Relaxed structures from a DFT study of an adlayer of atomic Br on Si-terminated hexagonal MoSi2(10-11)

They can include metastable forms and reference structures, such as a clean host or a free molecule. Learned potentials proposed many of the starting structures, and made any amorphous part.

A slab (BrMo18Si42), relaxed in rev-vdW-DF2 with the first 27 atoms held:
61
Lattice="10.3614 0 0 -1.1248 10.3002 0 0 0 22.5" pbc="T T F"
Si 4.466 0.665 6
Si 9.451 2.389 6.018
Si 7.545 4.098 6
Si 2.169 5.822 6.018
Si 0.262 7.532 6
Si 5.248 9.255 6.018
Si 1.502 1.751 6.596
Si 4.58 5.184 6.596
Si 7.659 8.617 6.596
Si 7.383 1.099 7.139
Mo 5.476 2.832 7.148
Si 0.1 4.532 7.139
Mo 8.555 6.265 7.148
Si 3.179 7.965 7.139
Mo 1.273 9.699 7.148
Mo 9.818 0.487 7.717
Mo 2.536 3.92 7.717
Mo 5.614 7.354 7.717
Si 3.408 1.566 8.296
Mo 8.417 3.292 8.287
Si 6.487 4.999 8.296
Mo 1.134 6.726 8.287
Si -0.796 8.433 8.296
Mo 4.213 10.159 8.287
Si 0.491 2.657 8.839
Si 3.57 6.09 8.839
Si 6.649 9.524 8.839
Si 1.386 0.373 9.374
Si 6.36 2.085 9.424
Si 4.468 3.806 9.384
Si 9.454 5.542 9.425
Si 7.544 7.237 9.378
Si 2.161 8.98 9.42
Si 8.774 1.475 10.08
Si 1.487 4.903 10.068
Si 4.562 8.343 10.072
Mo 2.341 2.551 10.476
Si 7.382 4.239 10.505
Mo 8.504 9.425 10.477
Si 4.28 0.835 10.584
Mo 5.414 5.97 10.558
Si 0.063 7.708 10.578
Mo 2.468 7.071 11.14
Mo 6.71 0.189 11.184
Mo 9.795 3.619 11.179
Mo 5.269 3.035 11.622
Mo 8.358 6.474 11.612
Mo 1.06 9.919 11.607
Si 0.32 1.274 11.832
Si 3.36 4.689 11.809
Si 6.507 8.144 11.837
Si 7.688 2.381 12.23
Si 0.396 5.838 12.219
Si 3.434 9.287 12.26
Si 6.597 4.954 12.732
Si 4.458 7.069 12.716
Si 8.788 0.004 12.843
Si 3.219 1.732 12.82
Si 1.513 3.45 12.843
Si 9.401 8.6 12.827
Br 4.656 6.322 14.868

A slab (Br2Mo18Si42), relaxed in rev-vdW-DF2 with the first 27 atoms held:
62
Lattice="10.3614 0 0 -1.1248 10.3002 0 0 0 22.5" pbc="T T F"
Si 4.466 0.665 6
Si 9.451 2.389 6.018
Si 7.545 4.098 6
Si 2.169 5.822 6.018
Si 0.262 7.532 6
Si 5.248 9.255 6.018
Si 1.502 1.751 6.596
Si 4.58 5.184 6.596
Si 7.659 8.617 6.596
Si 7.383 1.099 7.139
Mo 5.476 2.832 7.148
Si 0.1 4.532 7.139
Mo 8.555 6.265 7.148
Si 3.179 7.965 7.139
Mo 1.273 9.699 7.148
Mo 9.818 0.487 7.717
Mo 2.536 3.92 7.717
Mo 5.614 7.354 7.717
Si 3.408 1.566 8.296
Mo 8.417 3.292 8.287
Si 6.487 4.999 8.296
Mo 1.134 6.726 8.287
Si -0.796 8.433 8.296
Mo 4.213 10.159 8.287
Si 0.491 2.657 8.839
Si 3.57 6.09 8.839
Si 6.649 9.524 8.839
Si 1.393 0.369 9.384
Si 6.354 2.1 9.424
Si 4.471 3.799 9.38
Si 9.454 5.53 9.408
Si 7.553 7.233 9.359
Si 2.157 8.978 9.416
Si 8.759 1.463 10.041
Si 4.542 8.34 10.034
Si 1.487 4.907 10.073
Mo 2.377 2.546 10.509
Mo 5.425 5.99 10.476
Mo 8.526 9.405 10.534
Si 4.267 0.839 10.624
Si 7.341 4.251 10.558
Si 0.058 7.695 10.594
Mo 6.707 0.18 11.129
Mo 9.778 3.62 11.143
Mo 2.499 7.053 11.147
Mo 5.317 3.083 11.636
Mo 8.304 6.45 11.592
Mo 1.089 9.909 11.641
Si 0.211 1.245 11.819
Si 3.383 4.716 11.816
Si 6.344 8.112 11.78
Si 7.704 2.409 12.206
Si 0.355 5.847 12.21
Si 3.514 9.231 12.196
Si 1.381 3.568 12.827
Si 6.303 5.2 12.809
Si 8.645 0.094 12.853
Si 2.593 1.613 12.946
Si 4.517 6.859 12.864
Si 8.624 8.367 13.024
Br 4.55 2.212 14.136
Br 0.303 8.941 14.127

A slab (Br2Mo18Si42), relaxed in rev-vdW-DF2 with the first 27 atoms held:
62
Lattice="10.3614 0 0 -1.1248 10.3002 0 0 0 22.5" pbc="T T F"
Si 4.466 0.665 6
Si 9.451 2.389 6.018
Si 7.545 4.098 6
Si 2.169 5.822 6.018
Si 0.262 7.532 6
Si 5.248 9.255 6.018
Si 1.502 1.751 6.596
Si 4.58 5.184 6.596
Si 7.659 8.617 6.596
Si 7.383 1.099 7.139
Mo 5.476 2.832 7.148
Si 0.1 4.532 7.139
Mo 8.555 6.265 7.148
Si 3.179 7.965 7.139
Mo 1.273 9.699 7.148
Mo 9.818 0.487 7.717
Mo 2.536 3.92 7.717
Mo 5.614 7.354 7.717
Si 3.408 1.566 8.296
Mo 8.417 3.292 8.287
Si 6.487 4.999 8.296
Mo 1.134 6.726 8.287
Si -0.796 8.433 8.296
Mo 4.213 10.159 8.287
Si 0.491 2.657 8.839
Si 3.57 6.09 8.839
Si 6.649 9.524 8.839
Si 1.384 0.371 9.388
Si 6.359 2.082 9.414
Si 4.467 3.804 9.374
Si 9.465 5.54 9.412
Si 7.551 7.234 9.369
Si 2.148 8.982 9.424
Si 4.539 8.337 10.039
Si 8.774 1.466 10.069
Si 1.488 4.899 10.06
Mo 2.343 2.549 10.469
Si 7.376 4.22 10.487
Mo 8.525 9.408 10.527
Si 4.272 0.835 10.578
Mo 5.42 5.974 10.558
Si 0.06 7.716 10.622
Mo 6.705 0.194 11.145
Mo 2.477 7.053 11.126
Mo 9.789 3.619 11.175
Mo 5.263 3.041 11.61
Mo 8.33 6.434 11.606
Mo 1.122 9.953 11.644
Si 0.304 1.27 11.818
Si 3.349 4.677 11.804
Si 6.397 8.127 11.779
Si 7.665 2.396 12.228
Si 0.401 5.809 12.195
Si 3.495 9.28 12.239
Si 6.573 4.931 12.715
Si 4.426 7.048 12.737
Si 8.688 0.101 12.841
Si 3.237 1.796 12.814
Si 1.473 3.434 12.838
Si 8.661 8.371 13.029
Br 0.33 9.049 14.104
Br 4.678 6.304 14.884

A slab (Br2Mo18Si42), relaxed in rev-vdW-DF2 with the first 27 atoms held:
62
Lattice="10.3614 0 0 -1.1248 10.3002 0 0 0 22.5" pbc="T T F"
Si 4.466 0.665 6
Si 9.451 2.389 6.018
Si 7.545 4.098 6
Si 2.169 5.822 6.018
Si 0.262 7.532 6
Si 5.248 9.255 6.018
Si 1.502 1.751 6.596
Si 4.58 5.184 6.596
Si 7.659 8.617 6.596
Si 7.383 1.099 7.139
Mo 5.476 2.832 7.148
Si 0.1 4.532 7.139
Mo 8.555 6.265 7.148
Si 3.179 7.965 7.139
Mo 1.273 9.699 7.148
Mo 9.818 0.487 7.717
Mo 2.536 3.92 7.717
Mo 5.614 7.354 7.717
Si 3.408 1.566 8.296
Mo 8.417 3.292 8.287
Si 6.487 4.999 8.296
Mo 1.134 6.726 8.287
Si -0.796 8.433 8.296
Mo 4.213 10.159 8.287
Si 0.491 2.657 8.839
Si 3.57 6.09 8.839
Si 6.649 9.524 8.839
Si 1.393 0.37 9.37
Si 6.348 2.09 9.425
Si 4.468 3.802 9.398
Si 9.451 5.535 9.414
Si 7.541 7.233 9.368
Si 2.173 8.977 9.409
Si 8.752 1.467 10.033
Si 1.487 4.893 10.057
Si 4.564 8.345 10.073
Mo 2.367 2.535 10.522
Si 7.37 4.23 10.505
Mo 5.413 5.972 10.547
Si 0.057 7.69 10.547
Mo 8.507 9.425 10.484
Si 4.274 0.839 10.623
Mo 9.789 3.622 11.144
Mo 2.465 7.069 11.138
Mo 6.714 0.179 11.161
Mo 8.355 6.476 11.601
Mo 1.028 9.88 11.605
Mo 5.338 3.069 11.657
Si 0.194 1.249 11.797
Si 3.348 4.685 11.789
Si 6.51 8.146 11.845
Si 7.743 2.351 12.206
Si 0.378 5.862 12.213
Si 3.431 9.27 12.247
Si 6.602 5.024 12.718
Si 4.456 7.066 12.704
Si 1.411 3.554 12.833
Si 9.373 8.57 12.823
Si 7.633 10.287 12.884
Si 2.491 1.517 13.016
Br 4.518 2.192 14.11
Br 4.718 6.226 14.831

A slab (Br2Mo18Si42), relaxed in rev-vdW-DF2 with the first 27 atoms held:
62
Lattice="10.3614 0 0 -1.1248 10.3002 0 0 0 22.5" pbc="T T F"
Si 4.466 0.665 6
Si 9.451 2.389 6.018
Si 7.545 4.098 6
Si 2.169 5.822 6.018
Si 0.262 7.532 6
Si 5.248 9.255 6.018
Si 1.502 1.751 6.596
Si 4.58 5.184 6.596
Si 7.659 8.617 6.596
Si 7.383 1.099 7.139
Mo 5.476 2.832 7.148
Si 0.1 4.532 7.139
Mo 8.555 6.265 7.148
Si 3.179 7.965 7.139
Mo 1.273 9.699 7.148
Mo 9.818 0.487 7.717
Mo 2.536 3.92 7.717
Mo 5.614 7.354 7.717
Si 3.408 1.566 8.296
Mo 8.417 3.292 8.287
Si 6.487 4.999 8.296
Mo 1.134 6.726 8.287
Si -0.796 8.433 8.296
Mo 4.213 10.159 8.287
Si 0.491 2.657 8.839
Si 3.57 6.09 8.839
Si 6.649 9.524 8.839
Si 1.387 0.372 9.377
Si 6.355 2.104 9.415
Si 4.467 3.8 9.364
Si 9.452 5.544 9.417
Si 7.549 7.237 9.37
Si 2.144 8.974 9.445
Si 4.542 8.339 10.049
Si 8.759 1.472 10.068
Si 1.487 4.92 10.086
Mo 2.347 2.562 10.458
Mo 5.426 5.984 10.468
Mo 8.512 9.411 10.526
Si 4.261 0.816 10.629
Si 7.345 4.253 10.56
Si 0.066 7.724 10.636
Mo 6.706 0.206 11.108
Mo 9.776 3.635 11.17
Mo 2.517 7.041 11.192
Mo 5.256 3.056 11.602
Mo 8.301 6.454 11.61
Mo 1.088 9.977 11.621
Si 0.266 1.272 11.804
Si 3.398 4.698 11.813
Si 6.338 8.133 11.809
Si 7.645 2.42 12.231
Si 0.373 5.825 12.22
Si 3.465 9.273 12.371
Si 8.659 0.112 12.823
Si 3.241 1.803 12.819
Si 1.434 3.405 12.812
Si 6.292 5.138 12.815
Si 4.567 6.831 12.834
Si 8.652 8.392 13.034
Br 0.315 9.098 14.093
Br 3.888 9.662 14.633

A slab (Br3Mo18Si42), relaxed in rev-vdW-DF2 with the first 27 atoms held:
63
Lattice="10.3614 0 0 -1.1248 10.3002 0 0 0 22.5" pbc="T T F"
Si 4.466 0.665 6
Si 9.451 2.389 6.018
Si 7.545 4.098 6
Si 2.169 5.822 6.018
Si 0.262 7.532 6
Si 5.248 9.255 6.018
Si 1.502 1.751 6.596
Si 4.58 5.184 6.596
Si 7.659 8.617 6.596
Si 7.383 1.099 7.139
Mo 5.476 2.832 7.148
Si 0.1 4.532 7.139
Mo 8.555 6.265 7.148
Si 3.179 7.965 7.139
Mo 1.273 9.699 7.148
Mo 9.818 0.487 7.717
Mo 2.536 3.92 7.717
Mo 5.614 7.354 7.717
Si 3.408 1.566 8.296
Mo 8.417 3.292 8.287
Si 6.487 4.999 8.296
Mo 1.134 6.726 8.287
Si -0.796 8.433 8.296
Mo 4.213 10.159 8.287
Si 0.491 2.657 8.839
Si 3.57 6.09 8.839
Si 6.649 9.524 8.839
Si 1.39 0.366 9.387
Si 6.353 2.083 9.415
Si 4.471 3.797 9.389
Si 9.464 5.53 9.402
Si 7.551 7.229 9.357
Si 2.16 8.979 9.409
Si 8.767 1.455 10.031
Si 4.54 8.338 10.035
Si 1.491 4.892 10.052
Mo 2.378 2.536 10.508
Si 7.37 4.216 10.485
Mo 8.529 9.404 10.535
Si 4.273 0.833 10.605
Mo 5.417 5.974 10.55
Si 0.054 7.7 10.58
Mo 6.714 0.184 11.133
Mo 2.473 7.056 11.122
Mo 9.794 3.61 11.15
Mo 8.326 6.438 11.595
Mo 1.099 9.902 11.644
Mo 5.333 3.059 11.65
Si 0.217 1.238 11.813
Si 3.347 4.683 11.782
Si 6.387 8.123 11.768
Si 7.726 2.378 12.197
Si 0.376 5.844 12.185
Si 3.496 9.274 12.233
Si 6.578 4.993 12.697
Si 4.417 7.046 12.728
Si 1.398 3.566 12.841
Si 8.65 0.079 12.87
Si 2.592 1.607 12.945
Si 8.644 8.36 13.025
Br 4.546 2.2 14.145
Br 0.319 8.921 14.129
Br 4.739 6.221 14.851

A slab (Br3Mo18Si42), relaxed in rev-vdW-DF2 with the first 27 atoms held:
63
Lattice="10.3614 0 0 -1.1248 10.3002 0 0 0 22.5" pbc="T T F"
Si 4.466 0.665 6
Si 9.451 2.389 6.018
Si 7.545 4.098 6
Si 2.169 5.822 6.018
Si 0.262 7.532 6
Si 5.248 9.255 6.018
Si 1.502 1.751 6.596
Si 4.58 5.184 6.596
Si 7.659 8.617 6.596
Si 7.383 1.099 7.139
Mo 5.476 2.832 7.148
Si 0.1 4.532 7.139
Mo 8.555 6.265 7.148
Si 3.179 7.965 7.139
Mo 1.273 9.699 7.148
Mo 9.818 0.487 7.717
Mo 2.536 3.92 7.717
Mo 5.614 7.354 7.717
Si 3.408 1.566 8.296
Mo 8.417 3.292 8.287
Si 6.487 4.999 8.296
Mo 1.134 6.726 8.287
Si -0.796 8.433 8.296
Mo 4.213 10.159 8.287
Si 0.491 2.657 8.839
Si 3.57 6.09 8.839
Si 6.649 9.524 8.839
Si 1.395 0.361 9.377
Si 6.366 2.098 9.407
Si 4.474 3.795 9.377
Si 9.446 5.531 9.407
Si 7.553 7.228 9.377
Si 2.163 8.964 9.406
Si 8.762 1.465 10.036
Si 1.48 4.898 10.035
Si 4.56 8.331 10.036
Mo 2.378 2.54 10.518
Mo 5.457 5.973 10.518
Mo 8.536 9.407 10.517
Si 4.263 0.823 10.581
Si 7.342 4.256 10.582
Si 0.06 7.691 10.581
Mo 6.71 0.177 11.13
Mo 9.789 3.61 11.131
Mo 2.506 7.044 11.13
Mo 5.293 3.031 11.632
Mo 8.372 6.465 11.632
Mo 1.09 9.898 11.632
Si 0.208 1.241 11.802
Si 3.286 4.675 11.805
Si 6.365 8.109 11.805
Si 7.703 2.41 12.186
Si 0.42 5.844 12.184
Si 3.5 9.277 12.185
Si 8.628 0.112 12.863
Si 2.576 1.596 12.939
Si 1.347 3.544 12.864
Si 5.654 5.03 12.939
Si 4.425 6.978 12.863
Si 8.731 8.464 12.938
Br 4.541 2.076 14.16
Br 7.619 5.509 14.158
Br 0.336 8.945 14.158

A slab (Br3Mo18Si42), relaxed in rev-vdW-DF2 with the first 27 atoms held:
63
Lattice="10.3614 0 0 -1.1248 10.3002 0 0 0 22.5" pbc="T T F"
Si 4.466 0.665 6
Si 9.451 2.389 6.018
Si 7.545 4.098 6
Si 2.169 5.822 6.018
Si 0.262 7.532 6
Si 5.248 9.255 6.018
Si 1.502 1.751 6.596
Si 4.58 5.184 6.596
Si 7.659 8.617 6.596
Si 7.383 1.099 7.139
Mo 5.476 2.832 7.148
Si 0.1 4.532 7.139
Mo 8.555 6.265 7.148
Si 3.179 7.965 7.139
Mo 1.273 9.699 7.148
Mo 9.818 0.487 7.717
Mo 2.536 3.92 7.717
Mo 5.614 7.354 7.717
Si 3.408 1.566 8.296
Mo 8.417 3.292 8.287
Si 6.487 4.999 8.296
Mo 1.134 6.726 8.287
Si -0.796 8.433 8.296
Mo 4.213 10.159 8.287
Si 0.491 2.657 8.839
Si 3.57 6.09 8.839
Si 6.649 9.524 8.839
Si 1.388 0.366 9.37
Si 6.37 2.102 9.402
Si 4.472 3.798 9.358
Si 9.439 5.547 9.418
Si 7.547 7.236 9.385
Si 2.15 8.967 9.434
Si 1.466 4.917 10.044
Si 4.555 8.325 10.046
Si 8.767 1.476 10.068
Mo 2.348 2.561 10.466
Mo 5.449 5.963 10.52
Mo 8.524 9.413 10.506
Si 4.256 0.797 10.591
Si 7.342 4.261 10.595
Si 0.062 7.714 10.621
Mo 6.709 0.2 11.109
Mo 9.786 3.627 11.151
Mo 2.509 7.054 11.157
Mo 5.224 3.008 11.588
Mo 8.364 6.486 11.643
Mo 1.091 9.965 11.608
Si 0.291 1.282 11.805
Si 3.274 4.675 11.785
Si 6.349 8.125 11.835
Si 7.643 2.404 12.205
Si 0.429 5.817 12.202
Si 3.465 9.317 12.369
Si 8.653 0.131 12.82
Si 3.217 1.757 12.803
Si 4.465 6.931 12.82
Si 1.44 3.414 12.856
Si 5.568 4.92 13.015
Si 8.762 8.492 12.951
Br 7.593 5.503 14.125
Br 0.354 9.098 14.12
Br 3.857 9.704 14.652

A slab (Br3Mo18Si42), relaxed in rev-vdW-DF2 with the first 27 atoms held:
63
Lattice="10.3614 0 0 -1.1248 10.3002 0 0 0 22.5" pbc="T T F"
Si 4.466 0.665 6
Si 9.451 2.389 6.018
Si 7.545 4.098 6
Si 2.169 5.822 6.018
Si 0.262 7.532 6
Si 5.248 9.255 6.018
Si 1.502 1.751 6.596
Si 4.58 5.184 6.596
Si 7.659 8.617 6.596
Si 7.383 1.099 7.139
Mo 5.476 2.832 7.148
Si 0.1 4.532 7.139
Mo 8.555 6.265 7.148
Si 3.179 7.965 7.139
Mo 1.273 9.699 7.148
Mo 9.818 0.487 7.717
Mo 2.536 3.92 7.717
Mo 5.614 7.354 7.717
Si 3.408 1.566 8.296
Mo 8.417 3.292 8.287
Si 6.487 4.999 8.296
Mo 1.134 6.726 8.287
Si -0.796 8.433 8.296
Mo 4.213 10.159 8.287
Si 0.491 2.657 8.839
Si 3.57 6.09 8.839
Si 6.649 9.524 8.839
Si 1.386 0.366 9.397
Si 6.372 2.082 9.406
Si 4.465 3.799 9.375
Si 9.467 5.541 9.406
Si 7.549 7.232 9.368
Si 2.149 8.964 9.416
Si 8.78 1.453 10.047
Si 4.546 8.328 10.034
Si 1.487 4.9 10.059
Si 4.3 0.799 10.498
Mo 2.335 2.532 10.538
Si 7.369 4.226 10.473
Mo 8.529 9.402 10.524
Mo 5.425 5.974 10.558
Si 0.066 7.708 10.606
Mo 6.721 0.188 11.145
Mo 9.763 3.623 11.15
Mo 2.481 7.057 11.126
Mo 5.283 3.028 11.614
Mo 8.335 6.434 11.609
Mo 1.141 9.936 11.658
Si 0.274 1.244 11.791
Si 3.389 4.682 11.809
Si 6.397 8.121 11.783
Si 7.682 2.39 12.2
Si 0.382 5.842 12.233
Si 3.521 9.254 12.232
Si 3.494 1.606 12.713
Si 1.392 3.622 12.711
Si 6.597 4.923 12.717
Si 4.431 7.037 12.748
Si 8.701 0.102 12.851
Si 8.666 8.374 13.022
Br 0.335 9.044 14.108
Br 1.731 2.728 14.819
Br 4.699 6.227 14.875

A slab (Br4Mo18Si42), relaxed in rev-vdW-DF2 with the first 27 atoms held:
64
Lattice="10.3614 0 0 -1.1248 10.3002 0 0 0 22.5" pbc="T T F"
Si 4.466 0.665 6
Si 9.451 2.389 6.018
Si 7.545 4.098 6
Si 2.169 5.822 6.018
Si 0.262 7.532 6
Si 5.248 9.255 6.018
Si 1.502 1.751 6.596
Si 4.58 5.184 6.596
Si 7.659 8.617 6.596
Si 7.383 1.099 7.139
Mo 5.476 2.832 7.148
Si 0.1 4.532 7.139
Mo 8.555 6.265 7.148
Si 3.179 7.965 7.139
Mo 1.273 9.699 7.148
Mo 9.818 0.487 7.717
Mo 2.536 3.92 7.717
Mo 5.614 7.354 7.717
Si 3.408 1.566 8.296
Mo 8.417 3.292 8.287
Si 6.487 4.999 8.296
Mo 1.134 6.726 8.287
Si -0.796 8.433 8.296
Mo 4.213 10.159 8.287
Si 0.491 2.657 8.839
Si 3.57 6.09 8.839
Si 6.649 9.524 8.839
Si 1.389 0.361 9.381
Si 6.381 2.101 9.398
Si 4.469 3.794 9.356
Si 9.44 5.55 9.411
Si 7.544 7.235 9.387
Si 2.151 8.951 9.424
Si 8.771 1.459 10.048
Si 1.462 4.916 10.042
Si 4.561 8.321 10.039
Si 4.287 0.763 10.509
Mo 2.34 2.545 10.536
Mo 5.449 5.963 10.521
Mo 8.527 9.403 10.505
Si 7.336 4.265 10.582
Si 0.068 7.712 10.606
Mo 6.721 0.189 11.117
Mo 9.758 3.629 11.126
Mo 2.515 7.062 11.16
Mo 5.241 2.998 11.59
Mo 8.372 6.481 11.646
Mo 1.114 9.947 11.622
Si 0.257 1.248 11.774
Si 3.318 4.69 11.765
Si 6.352 8.118 11.83
Si 7.657 2.399 12.182
Si 0.409 5.856 12.237
Si 3.5 9.287 12.371
Si 3.466 1.576 12.703
Si 1.344 3.614 12.714
Si 8.668 0.134 12.836
Si 4.473 6.916 12.834
Si 5.579 4.91 13.02
Si 8.751 8.486 12.953
Br 7.607 5.482 14.126
Br 0.351 9.092 14.116
Br 3.851 9.69 14.68
Br 1.769 2.729 14.812

A slab (Br4Mo18Si42), relaxed in rev-vdW-DF2 with the first 27 atoms held:
64
Lattice="10.3614 0 0 -1.1248 10.3002 0 0 0 22.5" pbc="T T F"
Si 4.466 0.665 6
Si 9.451 2.389 6.018
Si 7.545 4.098 6
Si 2.169 5.822 6.018
Si 0.262 7.532 6
Si 5.248 9.255 6.018
Si 1.502 1.751 6.596
Si 4.58 5.184 6.596
Si 7.659 8.617 6.596
Si 7.383 1.099 7.139
Mo 5.476 2.832 7.148
Si 0.1 4.532 7.139
Mo 8.555 6.265 7.148
Si 3.179 7.965 7.139
Mo 1.273 9.699 7.148
Mo 9.818 0.487 7.717
Mo 2.536 3.92 7.717
Mo 5.614 7.354 7.717
Si 3.408 1.566 8.296
Mo 8.417 3.292 8.287
Si 6.487 4.999 8.296
Mo 1.134 6.726 8.287
Si -0.796 8.433 8.296
Mo 4.213 10.159 8.287
Si 0.491 2.657 8.839
Si 3.57 6.09 8.839
Si 6.649 9.524 8.839
Si 1.395 0.358 9.367
Si 6.373 2.093 9.401
Si 4.467 3.792 9.363
Si 9.441 5.568 9.406
Si 7.542 7.24 9.391
Si 2.144 8.945 9.421
Si 1.462 4.897 10.029
Si 4.562 8.316 10.029
Si 8.76 1.475 10.061
Si 4.214 0.813 10.549
Mo 2.334 2.541 10.514
Mo 5.449 5.971 10.537
Mo 8.523 9.425 10.509
Si 7.33 4.266 10.589
Si 0.087 7.727 10.63
Mo 6.696 0.179 11.13
Mo 9.752 3.655 11.1
Mo 2.53 6.991 11.167
Mo 5.305 2.97 11.618
Mo 8.381 6.505 11.646
Mo 1.101 9.915 11.62
Si 3.315 4.613 11.738
Si 0.309 1.29 11.753
Si 6.356 8.117 11.84
Si 7.729 2.442 12.233
Si 0.419 5.795 12.208
Si 3.46 9.194 12.183
Si 1.303 3.471 12.73
Si 8.631 0.175 12.844
Si 4.503 6.944 12.883
Si 5.56 4.9 13.046
Si 8.741 8.52 12.957
Si 5.049 1.018 13.161
Br 7.616 5.485 14.113
Br 0.36 9.175 14.121
Br 1.534 2.9 14.896
Br 5.531 0.747 15.368

A slab (Br4Mo18Si42), relaxed in rev-vdW-DF2 with the first 27 atoms held:
64
Lattice="10.3614 0 0 -1.1248 10.3002 0 0 0 22.5" pbc="T T F"
Si 4.466 0.665 6
Si 9.451 2.389 6.018
Si 7.545 4.098 6
Si 2.169 5.822 6.018
Si 0.262 7.532 6
Si 5.248 9.255 6.018
Si 1.502 1.751 6.596
Si 4.58 5.184 6.596
Si 7.659 8.617 6.596
Si 7.383 1.099 7.139
Mo 5.476 2.832 7.148
Si 0.1 4.532 7.139
Mo 8.555 6.265 7.148
Si 3.179 7.965 7.139
Mo 1.273 9.699 7.148
Mo 9.818 0.487 7.717
Mo 2.536 3.92 7.717
Mo 5.614 7.354 7.717
Si 3.408 1.566 8.296
Mo 8.417 3.292 8.287
Si 6.487 4.999 8.296
Mo 1.134 6.726 8.287
Si -0.796 8.433 8.296
Mo 4.213 10.159 8.287
Si 0.491 2.657 8.839
Si 3.57 6.09 8.839
Si 6.649 9.524 8.839
Si 1.394 0.365 9.371
Si 6.37 2.101 9.41
Si 4.487 3.792 9.362
Si 9.438 5.558 9.409
Si 7.543 7.235 9.391
Si 2.148 8.97 9.423
Si 8.755 1.464 10.039
Si 4.544 8.339 10.046
Si 1.446 4.891 10.064
Mo 2.403 2.542 10.457
Mo 5.446 5.976 10.513
Mo 8.534 9.417 10.514
Si 4.265 0.832 10.584
Si 7.342 4.263 10.591
Si 0.065 7.696 10.64
Mo 6.703 0.173 11.121
Mo 9.756 3.616 11.11
Mo 2.512 7.036 11.151
Mo 5.295 3.044 11.638
Mo 8.383 6.475 11.649
Mo 1.08 9.965 11.642
Si 3.331 4.68 11.668
Si 0.187 1.27 11.809
Si 6.375 8.115 11.805
Si 7.687 2.406 12.188
Si 0.449 5.747 12.24
Si 3.482 9.302 12.2
Si 8.62 0.123 12.865
Si 2.454 1.853 12.884
Si 4.443 6.992 12.864
Si 8.744 8.482 12.95
Si 5.648 5.036 12.957
Si 0.756 3.427 13.274
Br 7.61 5.523 14.142
Br 0.35 9.046 14.137
Br 4.432 2.152 14.158
Br 0.06 3.614 15.443

A slab (Br6Mo18Si42), relaxed in rev-vdW-DF2 with the first 27 atoms held:
66
Lattice="10.3614 0 0 -1.1248 10.3002 0 0 0 22.5" pbc="T T F"
Si 4.466 0.665 6
Si 9.451 2.389 6.018
Si 7.545 4.098 6
Si 2.169 5.822 6.018
Si 0.262 7.532 6
Si 5.248 9.255 6.018
Si 1.502 1.751 6.596
Si 4.58 5.184 6.596
Si 7.659 8.617 6.596
Si 7.383 1.099 7.139
Mo 5.476 2.832 7.148
Si 0.1 4.532 7.139
Mo 8.555 6.265 7.148
Si 3.179 7.965 7.139
Mo 1.273 9.699 7.148
Mo 9.818 0.487 7.717
Mo 2.536 3.92 7.717
Mo 5.614 7.354 7.717
Si 3.408 1.566 8.296
Mo 8.417 3.292 8.287
Si 6.487 4.999 8.296
Mo 1.134 6.726 8.287
Si -0.796 8.433 8.296
Mo 4.213 10.159 8.287
Si 0.491 2.657 8.839
Si 3.57 6.09 8.839
Si 6.649 9.524 8.839
Si 1.385 0.364 9.365
Si 6.344 2.098 9.43
Si 4.457 3.794 9.379
Si 9.446 5.533 9.411
Si 7.538 7.231 9.363
Si 2.181 8.991 9.42
Si 8.74 1.47 10.044
Si 1.478 4.892 10.052
Si 4.564 8.342 10.067
Mo 2.363 2.527 10.506
Si 7.375 4.219 10.519
Mo 5.412 5.955 10.514
Si 0.086 7.639 10.511
Mo 8.502 9.399 10.528
Si 4.265 0.827 10.682
Mo 6.705 0.197 11.145
Mo 9.802 3.64 11.118
Mo 2.502 7.069 11.122
Mo 5.323 3.108 11.617
Mo 8.338 6.482 11.573
Mo 1.013 9.888 11.595
Si 0.211 1.276 11.799
Si 3.304 4.686 11.775
Si 6.449 8.111 11.82
Si 7.695 2.475 12.426
Si 0.361 5.882 12.419
Si 3.383 9.277 12.44
Si 8.654 0.136 12.694
Si 6.55 5.083 12.727
Si 4.457 6.987 12.659
Si -0.798 8.412 12.735
Si 1.379 3.512 12.795
Si 2.493 1.517 13.033
Br 4.479 2.374 14.059
Br 8.041 2.845 14.714
Br 5.033 5.969 14.719
Br 0.693 6.155 14.723
Br 3.66 9.331 14.753
Br 8.06 9.445 14.76

A slab (Br6Mo18Si42), relaxed in rev-vdW-DF2 with the first 27 atoms held:
66
Lattice="10.3614 0 0 -1.1248 10.3002 0 0 0 22.5" pbc="T T F"
Si 4.466 0.665 6
Si 9.451 2.389 6.018
Si 7.545 4.098 6
Si 2.169 5.822 6.018
Si 0.262 7.532 6
Si 5.248 9.255 6.018
Si 1.502 1.751 6.596
Si 4.58 5.184 6.596
Si 7.659 8.617 6.596
Si 7.383 1.099 7.139
Mo 5.476 2.832 7.148
Si 0.1 4.532 7.139
Mo 8.555 6.265 7.148
Si 3.179 7.965 7.139
Mo 1.273 9.699 7.148
Mo 9.818 0.487 7.717
Mo 2.536 3.92 7.717
Mo 5.614 7.354 7.717
Si 3.408 1.566 8.296
Mo 8.417 3.292 8.287
Si 6.487 4.999 8.296
Mo 1.134 6.726 8.287
Si -0.796 8.433 8.296
Mo 4.213 10.159 8.287
Si 0.491 2.657 8.839
Si 3.57 6.09 8.839
Si 6.649 9.524 8.839
Si 1.384 0.366 9.365
Si 6.364 2.119 9.428
Si 4.465 3.805 9.376
Si 9.428 5.531 9.422
Si 7.544 7.228 9.372
Si 2.171 8.981 9.409
Si 8.751 1.482 10.049
Si 1.467 4.897 10.043
Si 4.55 8.341 10.053
Mo 2.347 2.562 10.48
Mo 5.451 5.979 10.495
Si 0.086 7.635 10.533
Mo 8.503 9.401 10.511
Si 4.23 0.865 10.625
Si 7.344 4.267 10.653
Mo 6.684 0.199 11.141
Mo 9.797 3.64 11.127
Mo 2.513 7.056 11.11
Mo 5.271 3.076 11.628
Mo 8.394 6.529 11.609
Mo 1.014 9.894 11.618
Si 6.41 8.124 11.748
Si 0.251 1.28 11.793
Si 3.242 4.656 11.823
Si 3.425 9.289 12.205
Si 7.653 2.456 12.418
Si 0.426 5.792 12.382
Si 8.653 0.136 12.653
Si -0.776 8.474 12.726
Si 1.388 3.362 12.816
Si 4.429 7.004 12.817
Si 5.651 5.072 12.956
Si 2.293 1.241 13.509
Br 4.507 2.083 14.016
Br 7.58 5.82 14.086
Br 8.02 2.495 14.729
Br 0.769 6.293 14.655
Br 8.024 9.344 14.684
Br 1.851 0.699 15.677
